Relaxed surfaces of CsSnI3 (P4/mbm)

Miller indices refer to the conventional cell with roughly a = 8.7 Å, c = 6.2 Å. A slab's termination, or an adsorbate's site, needn't be the most stable one. Unless it was free, the lattice is the bulk crystal's, which may come from another functional.

A (100) slab (4 Cs, 12 I and 4 Sn atoms), relaxed in r2SCAN+rVV10:
20
Lattice="6.2538 0 0 0 8.5668 0 0 0 32.5644" pbc="T T F"
I 0 7.16 8.245
Sn 0 4.62 9.625
I 3.127 4.286 9.975
Cs 3.127 8.256 10.321
I 0 1.749 11.61
I 0 5.9 12.272
Sn 0 0.095 14.06
Cs 3.127 4.117 14.054
I 3.127 8.446 14.26
I 0 2.472 15.839
I 0 6.755 16.725
I 3.127 4.163 18.305
Sn 0 4.378 18.505
Cs 3.127 8.4 18.51
I 0 1.616 20.292
I 0 6.032 20.954
Cs 3.127 3.973 22.244
I 3.127 0.003 22.59
Sn 0 0.337 22.939
I 0 2.877 24.319

A (110) slab (6 Cs, 18 I and 6 Sn atoms), relaxed in r2SCAN+rVV10 with the first 10 atoms held:
30
Lattice="6.2538 0 0 0 12.1153 0 0 0 32.1954" pbc="T T F"
I 0 3.029 14.248
Sn 0 0 14.919
I 3.127 0 14.919
Sn 0 6.058 14.919
I 3.127 6.058 14.919
I 0 9.087 15.59
I 0 0.671 17.948
Cs 3.127 3.029 17.948
I 0 5.386 17.948
Cs 3.127 9.087 17.948
I 0 9.087 8.383
Sn 0 0.018 8.939
Sn 0 6.04 8.939
I 3.127 0.18 9.105
I 3.127 5.878 9.105
I 0 3.029 9.797
Cs 3.127 9.087 11.259
I 0 6.728 11.818
I 0 11.445 11.818
Cs 3.127 3.029 11.932
I 0 9.087 20.389
I 3.127 0.074 20.911
I 3.127 5.983 20.911
Sn 0 6.075 21.09
Sn 0 12.098 21.09
I 0 3.029 21.581
Cs 3.127 9.087 23.296
Cs 3.127 3.029 23.635
I 0 6.534 24.104
I 0 11.639 24.104

A (210) slab (12 Cs, 36 I and 12 Sn atoms), relaxed in r2SCAN+rVV10 with the first 26 atoms held:
60
Lattice="12.5075 0 0 0 19.156 0 0 0 27.8736" pbc="T T F"
Cs 3.127 0 12.021
Cs 9.381 0 12.021
Sn 0 9.578 12.021
I 3.127 9.578 12.021
Sn 6.254 9.578 12.021
I 9.381 9.578 12.021
I 0 3.51 13.191
I 6.254 3.51 13.191
I 0 12.239 13.616
I 6.254 12.239 13.616
Cs 3.127 5.747 13.937
Cs 9.381 5.747 13.937
Sn 0 15.325 13.937
I 3.127 15.325 13.937
Sn 6.254 15.325 13.937
I 9.381 15.325 13.937
I 0 18.41 14.258
I 6.254 18.41 14.258
I 0 7.983 14.682
I 6.254 7.983 14.682
Sn 0 1.916 15.852
I 3.127 1.916 15.852
Sn 6.254 1.916 15.852
I 9.381 1.916 15.852
Cs 3.127 11.494 15.852
Cs 9.381 11.494 15.852
Sn 0.378 17.181 8.225
Cs 3.207 8.039 8.695
I 3.123 16.832 8.801
I 0.164 11.034 9.381
I 6.004 11.017 9.361
I 0.025 0.522 9.656
I 6.26 0.66 9.897
Sn 6.42 3.551 10.229
Sn 0.111 3.904 10.281
I 3.069 4.038 10.304
I 12.352 6.838 10.342
I 9.365 3.588 10.476
I 11.993 15.596 10.474
I 6.295 6.891 10.617
Cs 9.153 13.018 10.643
Cs 3.093 13.295 10.677
I 6.342 15.688 11.048
I 0.088 14.961 16.826
Cs 9.347 17.355 17.196
Cs 2.899 17.631 17.231
I 0.041 4.603 17.257
I 3.111 7.906 17.398
I 5.739 15.053 17.399
I 6.098 4.655 17.532
I 9.323 7.456 17.57
Sn 6.364 7.59 17.592
Sn 0.167 7.943 17.644
I 0.007 10.833 17.977
I 6.279 10.972 18.217
I 6.417 0.46 18.493
I 12.258 0.476 18.513
I 9.377 13.818 19.073
Cs 9.461 3.455 19.179
Sn 6.631 13.469 19.648

A (221) slab (8 Cs, 24 I and 8 Sn atoms), relaxed in r2SCAN+rVV10 with the first 14 atoms held:
40
Lattice="12.1153 0 0 6.0577 13.8973 0 0 0 27.2838" pbc="T T F"
Cs 3.029 4.482 12.279
Cs 9.087 4.482 12.279
I 6.058 11.431 12.279
I 12.115 11.431 12.279
I 9.087 0.64 13.038
Sn 6.058 0.347 13.642
Sn 12.115 0.347 13.642
I 5.386 7.296 13.642
I 12.787 7.296 13.642
I 3.029 0.055 14.246
I 6.058 3.162 15.005
I 12.115 3.162 15.005
Cs 9.087 10.11 15.005
Cs 15.144 10.11 15.005
Sn 6.271 3.189 8.204
I 6.469 10.558 8.151
I 9.007 2.635 8.728
Cs 15.584 12.79 9.738
I 6.113 5.594 9.784
I 12.106 5.486 9.952
I 15.212 8.976 10.232
Cs 9.073 12.406 10.302
I 5.271 1.595 10.419
Sn 6.033 8.913 10.51
I 12.645 1.473 10.996
Sn 12.111 8.194 10.96
I 9.142 8.378 11.545
I 9.05 6.19 15.698
Sn 6.034 6.029 16.154
I 12.706 13.091 16.252
Sn 12.139 6.132 16.782
I 17.406 13.166 16.95
Cs 9.094 2.355 17.103
I 3.067 5.766 17.085
I 6.114 9.116 17.423
Cs 2.474 1.985 17.577
I 12.094 8.907 17.631
I 9.06 12.073 18.488
Sn 6.355 11.488 19.072
I 11.665 4.415 19.159

A (101) slab (6 Cs, 18 I and 6 Sn atoms), relaxed in r2SCAN+rVV10 with the first 12 atoms held:
30
Lattice="8.5668 0 0 0 10.6066 0 0 0 30.9736" pbc="T T F"
I 5.95 2.341 12.681
I 1.667 1.574 13.241
Sn 4.283 0.228 14.224
I 0 5.531 14.224
Cs 4.283 5.531 14.224
I 6.9 9.488 15.207
I 2.616 8.721 15.767
Cs 0 2.071 16.75
I 4.283 2.071 16.75
Sn 0 7.375 16.75
I 5.95 6.028 17.732
I 1.667 5.261 18.292
I 1.816 8.951 8.32
Sn 4.079 7.316 9.09
I 8.219 1.638 9.249
Cs 3.629 1.612 9.67
I 6.85 5.708 9.987
I 2.583 5.298 10.566
Sn 8.361 3.612 11.384
I 4.541 8.867 11.564
Cs 0.163 8.755 11.814
Cs 4.446 9.454 19.159
I 0.258 9.341 19.409
Sn 4.077 3.99 19.589
I 6.866 2.304 20.408
I 2.566 1.894 20.987
Cs 7.912 5.99 21.303
I 3.936 5.964 21.724
Sn 8.362 0.286 21.884
I 6.1 9.258 22.654

A (102) slab (8 Cs, 24 I and 8 Sn atoms), relaxed in r2SCAN+rVV10 with the first 18 atoms held:
40
Lattice="8.5668 0 0 0 18.2393 0 0 0 27.8039" pbc="T T F"
Sn 4.283 6.168 11.699
Cs 0 15.288 11.699
I 4.283 15.288 11.699
I 6.9 4.602 12.271
I 2.616 3.71 12.596
Sn 0 2.144 13.168
I 0 11.264 13.168
Cs 4.283 11.264 13.168
I 5.95 0.578 13.739
I 1.667 17.926 14.065
Cs 0 7.24 14.636
I 4.283 7.24 14.636
Sn 4.283 16.36 14.636
I 6.9 14.794 15.208
I 2.616 13.902 15.533
I 0 3.216 16.105
Cs 4.283 3.216 16.105
Sn 0 12.336 16.105
I 1.845 16.351 8.435
Sn 4.015 14.481 8.861
I 4.286 4.858 8.968
Cs 0.37 4.899 9.209
I 2.504 12.157 9.623
I 6.759 12.67 9.553
I 8.45 1.15 10.331
Sn 8.41 10.387 10.349
Cs 4.006 0.953 10.407
I 6.029 8.631 10.785
I 1.757 7.834 11.207
I 6.04 10.67 16.596
I 1.745 9.873 17.019
Cs 8.29 17.551 17.396
Sn 4.127 8.117 17.455
I 4.166 17.354 17.472
I 6.788 6.347 18.181
I 2.476 5.834 18.25
Cs 4.654 13.605 18.595
I 0.002 13.646 18.836
Sn 8.298 4.023 18.943
I 6.129 2.153 19.369

A (112) slab (8 Cs, 24 I and 8 Sn atoms), relaxed in r2SCAN+rVV10 with the first 14 atoms held:
40
Lattice="12.1153 0 0 0 13.6342 0 0 0 27.4942" pbc="T T F"
I 6.729 0.177 12.358
I 11.444 0.177 12.358
Cs 3.029 6.994 12.358
Cs 9.087 6.994 12.358
I 3.029 11.716 13.439
I 0 4.303 13.747
I 6.058 4.303 13.747
Sn 0 11.12 13.747
Sn 6.058 11.12 13.747
I 9.087 10.523 14.055
Cs 3.029 1.611 15.136
Cs 9.087 1.611 15.136
I 0.671 8.428 15.136
I 5.386 8.428 15.136
I 11.865 1.298 8.14
Sn 6.25 8.347 8.165
I 9.036 8.545 8.65
I 0.5 5.739 9.517
I 5.828 6.117 9.938
Cs 9.223 12.246 9.853
Cs 2.274 12.663 9.874
I 5.513 10.327 10.171
Sn 12.085 3.07 10.511
I 9.111 3.49 10.687
Sn 6.077 2.921 11.205
I 0.028 9.727 11.169
I 3.095 2.412 11.38
I 9.153 6.193 16.114
Sn 0.019 5.684 16.289
I 6.086 12.513 16.325
I 3.053 5.116 16.807
Sn 6.027 5.535 16.983
I 11.571 11.913 17.323
I 11.886 2.489 17.556
Cs 8.331 9.577 17.62
Cs 3.165 9.993 17.641
I 6.557 2.867 17.978
I 2.978 0.061 18.844
Sn 0.192 0.259 19.329
I 5.807 7.308 19.354
